Relaxed point defects in BeHg2Te3 (Cc)

Each is one defect in a periodic cell, named by the atoms that it adds and removes. Nearby atoms may have rearranged, and its site needn't be the most stable one. Unless it was free, the lattice is the bulk crystal's, which may come from another functional.

One Hg vacancy (Be10Hg19Te30), relaxed in r2SCAN+rVV10:
59
Lattice="-10.0218 0 7.0525 -8.8849 6.6369 -7.2157 -17.7698 0 -14.4314" pbc="T T T"
Be -27.877 5.614 -18.054
Te -25.553 5.537 -17.291
Te -21.476 3.605 -17.247
Hg -32.841 5.473 -14.489
Hg -25.259 5.49 -14.476
Be -17.78 1.065 -14.38
Hg -21.356 3.401 -14.394
Te -18.657 3.255 -13.804
Te -26.459 3.062 -13.674
Te -30.229 5.74 -13.441
Te -22.674 5.738 -13.373
Hg -19.046 3.197 -11.06
Hg -22.757 1.166 -10.872
Hg -15.186 1.208 -10.854
Hg -26.691 3.383 -10.858
Be -30.291 5.61 -10.935
Be -22.765 5.607 -10.869
Be -15.19 5.644 -10.853
Te -23.938 3.601 -10.106
Te -16.374 3.625 -10.064
Te -20.437 5.496 -10.119
Te -12.877 5.513 -10.053
Te -20.147 0.893 -9.797
Te -28.125 5.524 -9.842
Te -12.607 0.876 -9.73
Be -20.207 1.028 -7.288
Hg -16.438 3.389 -7.258
Hg -24.144 3.619 -7.26
Hg -20.17 5.468 -7.294
Be -12.574 1.004 -7.21
Hg -12.625 5.504 -7.245
Hg -9.098 3.314 -7.136
Te -10.221 0.847 -6.61
Te -25.442 1.143 -6.611
Te -21.405 3.039 -6.571
Te -17.904 1.111 -6.459
Te -13.746 3.027 -6.471
Te -25.386 5.846 -6.246
Te -17.583 5.754 -6.175
Te -10.042 5.773 -6.118
Hg -10.059 1.105 -3.837
Hg -21.441 3.206 -3.757
Hg -13.946 3.162 -3.658
Be -17.653 5.622 -3.673
Hg -17.757 1.015 -3.61
Hg -6.385 3.197 -3.636
Te -11.221 3.55 -2.936
Te -18.778 3.587 -2.918
Te -15.332 5.506 -2.902
Te -15.089 0.844 -2.567
Te -7.521 0.876 -2.517
Hg -11.357 3.374 -0.131
Be -15.148 0.974 -0.034
Be -7.538 1.041 -0.011
Te -16.307 3.046 0.615
Te -12.802 1.102 0.678
Te -5.204 1.16 0.733
Hg -12.517 1.173 3.504
Te -9.927 0.897 4.594
